Relaxed structures from a DFT study of interstitial H near the interface of Si3N4 on Si(001)

They can include metastable forms and reference structures, such as a clean host or a free molecule. Learned potentials proposed many of the starting structures, and made any amorphous part.

A periodic cell (H19N72Si163, charge -1), relaxed in r2SCAN:
254
Lattice="11.5491 0 0 0 11.5491 0 0.5542 0.4135 28.1478" pbc="T T T"
N 6.847 3.535 0.018
Si 6.558 8.949 0.042
N 11.391 5.029 0.078
N 6.551 10.637 0.115
H 0.11 5.986 0.279
N 4.026 3.939 0.458
N 4.146 0.213 0.562
Si 9.705 0.46 0.794
Si 9.915 4.559 0.975
Si 9.712 8.47 0.97
Si 2.468 3.463 1.14
Si 5.627 3.802 1.207
Si 2.539 11.519 1.232
Si 2.801 7.73 1.317
Si 5.634 11.413 1.405
Si 5.196 7.834 1.534
Si 9.954 2.373 2.212
Si 2.112 5.67 2.338
Si 9.758 6.393 2.369
Si 5.87 5.811 2.5
Si 9.619 10.211 2.478
Si 5.968 1.92 2.56
Si 2.149 9.639 2.571
Si 2.253 1.806 2.694
Si 5.701 9.677 2.92
Si 8.004 2.17 3.694
Si 0.17 6.059 3.695
Si 0.188 2.15 3.778
Si 7.856 6.056 3.759
Si 0.085 9.887 3.764
Si 3.951 5.779 3.881
Si 7.807 9.855 3.942
Si 4.128 1.938 4.047
Si 3.825 9.737 4.213
Si 0.166 4.108 5.097
Si 7.898 4.074 5.088
Si 0.151 7.93 5.137
Si 0.144 0.231 5.184
Si 7.858 0.29 5.193
Si 7.833 7.891 5.231
Si 4.026 3.933 5.296
Si 3.933 7.705 5.317
Si 3.984 0.129 5.483
Si 9.796 4.044 6.476
Si 9.787 7.862 6.542
Si 9.765 0.205 6.561
Si 2.044 4.035 6.561
Si 6.001 4.035 6.553
Si 2.003 7.847 6.613
Si 5.913 7.841 6.601
Si 1.992 0.206 6.68
Si 5.991 0.191 6.675
Si 9.801 2.157 7.907
Si 9.764 5.925 7.89
Si 9.753 9.803 7.897
Si 2.032 2.156 7.984
Si 5.966 2.151 7.975
Si 2.038 5.933 7.961
Si 5.946 5.93 7.96
Si 2.051 9.772 7.965
Si 5.947 9.763 7.973
Si 4.001 2.153 9.298
Si 7.901 2.155 9.311
Si 11.681 2.16 9.347
Si 3.986 5.949 9.29
Si 7.873 5.95 9.305
Si 11.647 5.893 9.268
Si 7.866 9.743 9.33
Si 3.994 9.773 9.31
Si 11.651 9.811 9.266
Si 11.398 7.852 10.479
Si 4.019 0.182 10.602
Si 7.886 0.186 10.595
Si 11.714 0.183 10.625
Si 4.002 4.066 10.692
Si 7.876 4.07 10.712
Si 11.717 4.074 10.745
Si 4.065 7.841 10.695
Si 7.853 7.818 10.733
H 1.144 7.748 11.442
Si 5.956 0.22 11.927
Si 2.107 0.188 11.962
Si 9.797 11.673 11.962
Si 2.117 4.079 12.107
Si 5.922 4.084 12.055
Si 9.797 4.07 12.087
Si 5.922 7.831 12.111
Si 9.742 7.786 12.105
Si 2.509 7.808 12.421
Si 5.89 2.123 13.318
Si 9.813 2.057 13.269
Si 9.816 9.759 13.348
Si 5.987 9.869 13.283
Si 2.157 2.092 13.358
Si 2.128 9.879 13.393
Si 5.895 5.914 13.571
Si 9.828 5.916 13.586
Si 2.212 5.879 13.679
Si 7.862 2.012 14.536
Si 11.737 2.016 14.597
Si 4.092 10.051 14.622
Si 7.883 9.732 14.675
Si 11.722 9.768 14.719
Si 4.039 2.195 14.802
Si 7.836 5.837 14.918
Si 11.785 5.919 14.994
Si 4.07 5.898 15.169
Si 7.868 11.709 15.929
Si 4.143 8.219 15.978
Si 11.661 11.716 16.027
Si 7.885 3.737 16.082
Si 11.739 3.783 16.106
Si 7.786 7.859 16.147
Si 4.045 0.308 16.172
Si 11.859 7.971 16.253
Si 4.038 3.778 16.611
H 9.625 9.782 17.149
Si 9.7 0.674 17.289
Si 9.816 3.145 17.284
Si 9.755 8.291 17.308
Si 2.382 8.678 17.403
Si 6.058 11.692 17.41
Si 2.013 11.784 17.413
Si 5.924 8.523 17.477
Si 6.196 3.194 17.653
Si 1.833 3.296 17.74
N 6.1 10.122 18.201
N 2.127 10.242 18.273
N 6.338 1.533 18.477
N 1.632 1.63 18.497
N 2.792 7.431 18.56
H 6.4 6.653 18.81
N 5.682 7.371 18.762
N 9.823 3.992 18.877
N 6.672 4.326 18.95
N 1.357 4.518 18.946
H 11.602 7.173 18.907
H 6.843 10.082 18.909
N 4.039 5.096 19.443
Si 4.201 6.83 19.415
Si 9.937 11.15 19.402
Si 1.373 7.328 19.544
N 11.141 9.884 19.453
Si 9.833 8.706 19.613
Si 8.246 4.062 19.674
Si 11.349 4.244 19.758
Si 1.255 10.142 19.798
Si 0.786 1.359 20.056
N 8.755 10.069 20.121
N 10.673 0.859 20.245
Si 6.445 1.677 20.225
Si 5.391 4.293 20.187
Si 2.489 4.889 20.264
H 10.052 1.644 20.41
N 7.845 2.617 20.627
N 1.645 8.727 20.559
N 5.126 2.696 20.698
N 0.512 2.919 20.66
N 1.762 6.327 20.823
N 1.597 11.528 20.817
H 4.013 10.248 20.871
N 9.309 7.756 20.989
H 6.145 8.667 21.025
N 8.408 5.048 21.088
N 4.173 7.167 21.194
N 10.968 5.066 21.27
N 6.009 0.555 21.511
Si 2.594 7.719 21.536
H 6.532 5.787 21.607
Si 8.361 9.211 21.597
N 5.798 5.091 21.67
Si 9.611 6.147 21.683
N 6.634 9.211 21.735
N 3.106 4.365 21.813
N 4.001 10.391 21.882
Si 11.26 3.486 22.044
Si 8.311 3.591 21.998
Si 4.898 1.79 22.152
Si 4.3 5.695 22.212
Si 2.664 11.467 22.23
Si 5.714 10.565 22.29
N 3.183 1.569 22.362
N 9.796 2.782 22.389
H 11.602 8.758 22.482
Si 2.515 3.099 22.833
H 11.029 11.569 22.794
N 11.315 7.97 23.051
N 2.42 8.074 23.121
N 0.831 3.034 23.215
N 8.973 9.535 23.23
N 9.299 6.411 23.42
N 7.996 3.804 23.71
N 5.449 2.03 23.812
Si 9.825 8.08 23.83
N 2.108 10.833 23.808
N 10.899 11.519 23.805
N 8.229 0.94 23.853
Si 9.111 2.41 23.905
N 4.225 5.94 23.915
Si 1.111 7.426 23.934
N 6.061 10.816 24
N 1.362 5.783 24.082
H 4.446 7.917 24.23
Si 9.235 11.076 24.175
Si 2.678 9.242 24.322
Si 6.593 0.876 24.438
N 3.088 3.523 24.373
H 0.601 5.267 24.515
Si 8.397 5.321 24.479
Si 2.829 5.198 24.739
N 4.312 8.814 24.688
Si 11.987 2.739 24.836
Si 0.806 11.535 24.77
N 7.047 6.295 24.882
Si 5.5 5.633 25.017
N 10.281 2.502 25.075
Si 4.472 2.791 25.066
N 1.411 8.428 25.331
Si 5.567 9.762 25.283
N 1.298 1.481 25.526
N 10.101 8.393 25.554
N 5.24 4.134 25.791
N 11.947 4.083 25.892
N 8.813 10.834 25.851
N 9.116 4.878 26.011
N 11.89 10.71 26.141
N 6.577 1.003 26.181
N 3.926 1.725 26.307
Si 10.309 3.717 26.25
N 6.986 8.836 26.272
Si 11.667 9.033 26.263
Si 6.771 7.074 26.439
Si 8.821 9.222 26.352
N 2.812 5.339 26.478
N 4.748 10.573 26.511
N 5.195 6.516 26.564
Si 2.307 1.715 26.934
Si 5.035 0.626 26.994
H 4.049 10.025 26.996
Si 8.001 11.936 27.027
Si 4.438 5.063 27.066
Si 1.414 4.576 27.151
H 10.275 3.254 27.634
Si 8.581 5.081 27.679
N 7.795 6.584 27.681
Si 11.992 11.078 27.821
N 9.032 1.332 27.888
N 2.054 3.181 27.925
H 2.975 8.332 28.033
N 11.6 9.248 28.027
N 2.033 11.883 27.986
H 7.739 2.98 28.111
H 8.386 7.313 28.071
N 8.839 9.002 28.06

A periodic cell (H19N72Si163, charge -1), relaxed in r2SCAN:
254
Lattice="11.5491 0 0 0 11.5491 0 0.5542 0.4135 28.1478" pbc="T T T"
N 6.86 3.531 0.025
N 11.398 5.028 0.085
Si 6.565 8.948 0.051
N 6.555 10.636 0.117
H 0.129 5.978 0.301
N 4.04 3.932 0.466
N 4.157 0.218 0.568
Si 9.709 0.454 0.797
Si 9.924 4.557 0.982
Si 9.719 8.466 0.973
Si 2.481 3.462 1.151
Si 5.644 3.797 1.218
Si 2.55 11.516 1.241
Si 2.813 7.726 1.328
Si 5.645 11.41 1.413
Si 5.21 7.829 1.544
Si 9.965 2.361 2.217
Si 2.126 5.666 2.35
Si 9.77 6.392 2.375
Si 5.885 5.809 2.512
Si 9.633 10.205 2.48
Si 5.995 1.91 2.575
Si 2.164 9.635 2.584
Si 2.267 1.801 2.706
Si 5.706 9.673 2.932
Si 8.035 2.163 3.728
Si 0.181 6.066 3.702
Si 0.195 2.133 3.786
Si 7.873 6.053 3.773
Si 0.095 9.868 3.774
Si 3.969 5.776 3.893
Si 7.82 9.852 3.942
Si 4.152 1.911 4.053
Si 3.835 9.707 4.239
Si 0.174 4.105 5.082
Si 7.928 4.082 5.122
Si 0.172 0.209 5.198
Si 7.892 0.268 5.225
Si 0.201 7.921 5.169
Si 7.849 7.896 5.235
Si 4.05 3.914 5.28
Si 3.909 7.68 5.359
Si 3.996 0.106 5.497
Si 2.056 3.987 6.503
Si 9.833 4.065 6.516
Si 9.81 7.867 6.54
Si 9.81 0.179 6.598
Si 6.013 4.035 6.564
Si 5.924 7.842 6.59
Si 2.011 0.178 6.709
Si 6.009 0.186 6.682
Si 1.995 7.703 6.706
Si 9.813 2.152 7.915
Si 9.805 5.967 7.93
Si 2.063 9.713 7.948
Si 5.978 2.145 7.981
Si 2.04 2.157 7.978
Si 5.989 5.947 7.959
Si 5.968 9.756 7.973
Si 9.808 9.769 7.95
Si 2.064 5.66 8.146
H 2.134 4.282 9.119
Si 4.007 2.168 9.285
Si 7.91 2.157 9.314
Si 11.69 2.168 9.34
Si 7.897 5.946 9.313
Si 4.072 5.997 9.309
Si 7.883 9.742 9.337
Si 4.007 9.786 9.296
Si 11.725 9.758 9.345
Si 11.658 5.967 9.362
Si 4.019 0.198 10.582
Si 7.891 0.188 10.6
Si 11.714 0.191 10.613
Si 3.993 4.09 10.659
Si 7.88 4.067 10.722
Si 11.711 4.079 10.733
Si 7.876 7.822 10.74
Si 4.036 7.877 10.705
Si 11.714 7.846 10.751
Si 2.104 0.217 11.947
Si 5.948 0.227 11.92
Si 5.905 4.081 12.039
Si 9.8 11.678 11.963
Si 2.111 4.097 12.079
Si 9.801 4.068 12.093
Si 2.122 7.84 12.112
Si 5.927 7.841 12.111
Si 9.794 7.796 12.118
Si 2.147 2.12 13.341
Si 5.89 2.13 13.314
Si 9.801 2.061 13.271
Si 2.076 9.866 13.321
Si 5.984 9.881 13.284
Si 9.793 9.769 13.36
Si 2.142 5.937 13.596
Si 5.886 5.911 13.555
Si 9.8 5.92 13.592
Si 7.854 2.015 14.536
Si 11.73 2.029 14.588
Si 4.046 10.027 14.57
Si 7.865 9.75 14.688
Si 11.712 9.786 14.711
Si 4.026 2.196 14.783
Si 7.811 5.852 14.92
Si 11.764 5.932 14.982
Si 4.029 5.933 15.107
Si 7.853 11.723 15.938
Si 4.123 8.226 15.973
Si 11.648 11.732 16.019
Si 4.015 0.286 16.124
Si 7.872 3.746 16.076
Si 11.722 3.796 16.093
Si 7.771 7.872 16.151
Si 11.841 7.984 16.243
Si 4 3.809 16.563
H 9.614 9.794 17.145
Si 9.69 0.684 17.288
Si 9.803 3.158 17.28
Si 9.743 8.304 17.307
Si 2.361 8.683 17.396
Si 6.028 11.705 17.391
Si 1.996 11.791 17.399
Si 5.908 8.537 17.468
Si 6.176 3.224 17.639
Si 1.815 3.314 17.727
N 6.067 10.138 18.192
N 2.115 10.251 18.263
N 1.633 1.645 18.484
N 6.281 1.556 18.457
N 2.776 7.439 18.554
N 5.663 7.383 18.748
H 6.383 6.667 18.797
N 9.816 4.003 18.873
N 6.659 4.341 18.945
N 1.347 4.531 18.94
H 11.588 7.185 18.908
H 6.809 10.102 18.903
N 4.028 5.105 19.44
Si 4.186 6.839 19.411
N 11.136 9.893 19.448
Si 9.934 11.159 19.403
Si 1.361 7.338 19.545
Si 9.827 8.715 19.612
Si 8.236 4.07 19.667
Si 11.341 4.252 19.756
Si 1.25 10.152 19.794
Si 0.79 1.37 20.049
N 8.753 10.079 20.123
N 10.677 0.87 20.236
Si 6.425 1.69 20.212
Si 5.381 4.307 20.188
Si 2.48 4.898 20.264
H 10.057 1.654 20.406
N 7.835 2.621 20.61
N 1.639 8.737 20.556
N 5.116 2.71 20.701
N 0.513 2.929 20.655
N 1.753 6.336 20.822
N 1.599 11.538 20.81
H 4.012 10.259 20.867
N 9.304 7.761 20.986
H 6.141 8.673 21.026
N 8.402 5.049 21.084
N 4.165 7.176 21.189
N 10.962 5.069 21.269
N 6.001 0.563 21.501
Si 2.587 7.728 21.534
H 6.527 5.799 21.607
Si 8.358 9.217 21.598
N 5.791 5.106 21.668
Si 9.605 6.151 21.682
N 6.631 9.219 21.734
N 3.099 4.376 21.813
N 3.998 10.397 21.88
Si 11.258 3.488 22.042
Si 8.309 3.588 21.99
Si 4.896 1.797 22.154
Si 4.294 5.706 22.214
Si 2.662 11.474 22.229
Si 5.71 10.573 22.288
N 3.181 1.576 22.361
N 9.794 2.776 22.377
H 11.602 8.762 22.487
Si 2.514 3.107 22.834
H 11.033 11.568 22.797
N 11.315 7.969 23.05
N 2.419 8.078 23.12
N 0.83 3.04 23.215
N 8.973 9.537 23.229
N 9.296 6.414 23.417
N 7.999 3.804 23.702
N 5.449 2.032 23.813
Si 9.825 8.082 23.831
N 2.107 10.838 23.806
N 10.9 11.52 23.808
N 8.23 0.941 23.852
Si 9.114 2.411 23.899
N 4.225 5.945 23.918
Si 1.112 7.429 23.937
N 6.06 10.82 23.998
N 1.363 5.786 24.093
H 4.445 7.919 24.236
Si 9.236 11.078 24.176
Si 2.678 9.247 24.322
Si 6.595 0.879 24.441
N 3.089 3.527 24.373
H 0.603 5.274 24.533
Si 8.396 5.321 24.477
Si 2.831 5.2 24.748
N 4.313 8.819 24.688
Si 11.992 2.741 24.838
Si 0.807 11.538 24.774
N 7.047 6.295 24.882
Si 5.5 5.635 25.02
N 10.285 2.508 25.067
Si 4.473 2.791 25.069
N 1.413 8.433 25.33
Si 5.569 9.765 25.285
N 1.302 1.483 25.53
N 10.103 8.395 25.553
N 5.244 4.134 25.791
N 8.813 10.833 25.85
N 11.952 4.081 25.901
N 9.118 4.878 26.008
N 11.893 10.713 26.145
N 6.581 1.005 26.183
Si 10.311 3.717 26.25
N 3.93 1.725 26.31
N 6.988 8.836 26.273
Si 11.669 9.035 26.266
Si 6.775 7.074 26.442
Si 8.822 9.221 26.354
N 2.819 5.335 26.487
N 4.751 10.576 26.512
N 5.199 6.514 26.568
Si 2.312 1.713 26.942
Si 5.041 0.628 27
H 4.056 10.027 27
Si 8.005 11.934 27.028
Si 4.447 5.058 27.074
Si 1.42 4.572 27.162
H 10.266 3.247 27.63
Si 8.589 5.079 27.681
N 7.802 6.582 27.68
Si 12 11.077 27.827
N 9.039 1.327 27.888
N 2.063 3.178 27.935
H 2.987 8.327 28.044
N 11.605 9.246 28.028
N 2.042 11.878 27.992
H 7.753 2.976 28.119
H 8.39 7.311 28.074
N 8.845 9.001 28.061

A periodic cell (H19N72Si163, charge -1), relaxed in r2SCAN:
254
Lattice="11.5491 0 0 0 11.5491 0 0.5542 0.4135 28.1478" pbc="T T T"
N 6.86 3.532 0.023
Si 6.566 8.949 0.047
N 11.399 5.028 0.084
N 6.557 10.637 0.114
H 0.123 5.981 0.292
N 4.04 3.934 0.464
N 4.159 0.219 0.568
Si 9.712 0.455 0.798
Si 9.924 4.556 0.98
Si 9.721 8.465 0.972
Si 2.481 3.462 1.147
Si 5.644 3.8 1.216
Si 2.55 11.52 1.238
Si 2.814 7.727 1.328
Si 5.649 11.415 1.41
Si 5.21 7.832 1.544
Si 9.964 2.365 2.216
Si 2.126 5.667 2.349
Si 9.765 6.387 2.378
Si 5.885 5.808 2.512
Si 9.626 10.204 2.481
Si 5.993 1.916 2.575
Si 2.164 9.639 2.578
Si 2.266 1.806 2.705
Si 5.718 9.679 2.925
Si 8.033 2.166 3.725
Si 0.18 6.055 3.704
Si 0.195 2.145 3.786
Si 7.87 6.049 3.781
Si 0.094 9.886 3.765
Si 3.966 5.772 3.893
Si 7.823 9.839 3.954
Si 4.147 1.931 4.055
Si 3.845 9.732 4.22
Si 0.168 4.103 5.109
Si 7.909 4.077 5.127
Si 0.155 7.931 5.141
Si 0.166 0.223 5.196
Si 7.895 0.268 5.214
Si 4.053 3.925 5.304
Si 3.955 7.703 5.325
Si 7.833 7.882 5.257
Si 4.008 0.121 5.492
Si 2.057 4.027 6.544
Si 9.812 4.066 6.52
Si 9.805 0.18 6.596
Si 6.009 4.067 6.589
Si 5.921 7.797 6.635
Si 2.014 7.851 6.598
Si 9.796 7.853 6.556
Si 2.016 0.202 6.692
Si 6.021 0.185 6.675
Si 9.81 2.152 7.912
Si 1.998 5.93 7.917
Si 9.805 9.77 7.946
Si 5.982 2.148 7.964
Si 2.042 2.157 7.986
Si 5.821 5.922 8.049
Si 9.775 5.95 7.951
Si 2.071 9.765 7.979
Si 5.978 9.752 7.96
Si 4.025 2.14 9.287
Si 7.908 2.152 9.314
Si 11.684 2.152 9.347
Si 7.826 5.948 9.287
Si 11.692 5.934 9.327
Si 7.884 9.738 9.337
Si 11.712 9.75 9.35
Si 4.038 9.794 9.3
Si 3.733 5.961 9.493
H 2.36 5.984 10.537
Si 4.014 0.19 10.596
Si 7.892 0.184 10.6
Si 11.72 0.177 10.625
Si 4.032 4.006 10.707
Si 7.891 4.076 10.705
Si 11.73 4.064 10.731
Si 7.881 7.81 10.729
Si 11.735 7.82 10.733
Si 4.049 7.916 10.725
Si 5.951 0.226 11.923
Si 2.103 0.204 11.967
Si 5.943 4.071 12.048
Si 9.801 11.672 11.964
Si 2.126 4.084 12.076
Si 9.811 4.069 12.078
Si 2.131 7.826 12.092
Si 9.806 7.788 12.094
Si 5.946 7.851 12.106
Si 5.893 2.123 13.324
Si 9.811 2.06 13.265
Si 2.066 9.844 13.328
Si 5.984 9.881 13.291
Si 2.139 2.112 13.351
Si 9.799 9.757 13.352
Si 2.153 5.932 13.581
Si 5.887 5.916 13.55
Si 9.813 5.919 13.581
Si 7.864 2.014 14.535
Si 11.73 2.015 14.597
Si 4.04 10.025 14.569
Si 7.871 9.746 14.684
Si 11.709 9.786 14.717
Si 4.023 2.188 14.786
Si 7.819 5.848 14.909
Si 11.777 5.926 14.976
Si 4.027 5.928 15.107
Si 7.862 11.72 15.934
Si 4.126 8.222 15.97
Si 11.638 11.724 16.03
Si 4.018 0.28 16.127
Si 7.876 3.745 16.073
Si 11.724 3.792 16.091
Si 7.775 7.866 16.145
Si 11.843 7.977 16.241
Si 4.003 3.806 16.561
H 9.617 9.788 17.15
Si 9.687 0.684 17.297
Si 9.805 3.157 17.28
Si 9.745 8.298 17.307
Si 2.362 8.678 17.393
Si 6.032 11.7 17.387
Si 1.995 11.787 17.398
Si 5.911 8.531 17.463
Si 6.179 3.221 17.635
Si 1.817 3.311 17.726
N 6.078 10.133 18.186
N 2.116 10.246 18.263
N 1.634 1.641 18.485
N 6.287 1.552 18.454
N 2.779 7.437 18.554
N 5.667 7.38 18.747
H 6.388 6.665 18.798
N 9.817 4.002 18.873
N 6.662 4.337 18.943
N 1.349 4.528 18.94
H 11.591 7.183 18.909
H 6.82 10.096 18.896
N 4.031 5.103 19.44
Si 4.189 6.837 19.409
Si 9.934 11.156 19.406
Si 1.364 7.335 19.544
N 11.137 9.89 19.451
Si 9.829 8.711 19.612
Si 8.239 4.068 19.666
Si 11.344 4.251 19.755
Si 1.252 10.149 19.792
Si 0.791 1.367 20.049
N 8.754 10.075 20.125
N 10.679 0.866 20.242
Si 6.428 1.687 20.209
Si 5.384 4.303 20.185
Si 2.482 4.895 20.262
H 10.059 1.651 20.407
N 7.837 2.619 20.61
N 1.641 8.734 20.557
N 5.118 2.707 20.698
N 0.514 2.926 20.654
N 1.756 6.333 20.821
N 1.601 11.535 20.809
H 4.012 10.252 20.869
N 9.306 7.758 20.987
H 6.143 8.672 21.024
N 8.404 5.048 21.084
N 4.168 7.174 21.188
N 10.964 5.068 21.269
N 6.003 0.561 21.5
Si 2.59 7.725 21.533
H 6.528 5.796 21.604
Si 8.36 9.213 21.599
N 5.794 5.101 21.666
Si 9.606 6.148 21.681
N 6.632 9.215 21.735
N 3.102 4.374 21.812
N 4 10.394 21.881
Si 11.259 3.487 22.041
Si 8.31 3.587 21.989
Si 4.897 1.795 22.15
Si 4.296 5.703 22.211
Si 2.664 11.472 22.227
Si 5.712 10.571 22.286
N 3.183 1.574 22.36
N 9.795 2.776 22.378
H 11.603 8.759 22.482
Si 2.515 3.105 22.832
H 11.033 11.57 22.797
N 11.317 7.97 23.05
N 2.421 8.077 23.119
N 0.831 3.038 23.213
N 8.974 9.535 23.23
N 9.299 6.413 23.417
N 8 3.804 23.702
N 5.451 2.032 23.811
Si 9.827 8.081 23.83
N 2.109 10.837 23.806
N 10.902 11.519 23.807
N 8.232 0.94 23.851
Si 9.115 2.41 23.898
N 4.226 5.943 23.916
Si 1.114 7.429 23.935
N 6.062 10.82 23.997
N 1.365 5.785 24.09
H 4.448 7.92 24.234
Si 9.238 11.076 24.175
Si 2.679 9.246 24.32
Si 6.597 0.879 24.439
N 3.09 3.525 24.372
H 0.603 5.272 24.525
Si 8.398 5.321 24.476
Si 2.833 5.199 24.744
N 4.314 8.818 24.689
Si 11.993 2.741 24.837
Si 0.808 11.536 24.772
N 7.049 6.295 24.882
Si 5.502 5.635 25.018
N 10.286 2.507 25.067
Si 4.474 2.791 25.066
N 1.415 8.431 25.329
Si 5.57 9.766 25.283
N 1.302 1.483 25.529
N 10.105 8.393 25.554
N 5.245 4.134 25.79
N 8.816 10.832 25.85
N 11.952 4.081 25.898
N 9.119 4.877 26.008
N 11.895 10.712 26.145
N 6.583 1.006 26.181
Si 10.312 3.717 26.248
N 3.932 1.726 26.309
N 6.99 8.836 26.274
Si 11.671 9.034 26.265
Si 6.776 7.073 26.441
Si 8.825 9.221 26.353
N 2.819 5.336 26.484
N 4.754 10.577 26.512
N 5.2 6.515 26.567
Si 2.313 1.714 26.938
Si 5.043 0.629 26.998
H 4.055 10.029 26.997
Si 8.008 11.935 27.026
Si 4.447 5.059 27.071
Si 1.421 4.573 27.158
H 10.269 3.248 27.63
Si 8.589 5.079 27.679
N 7.802 6.581 27.681
Si 12.001 11.076 27.825
N 9.042 1.327 27.889
N 2.063 3.179 27.933
H 2.989 8.325 28.044
N 11.607 9.245 28.028
N 2.043 11.881 27.99
H 7.752 2.977 28.117
H 8.389 7.311 28.075
N 8.847 9 28.062
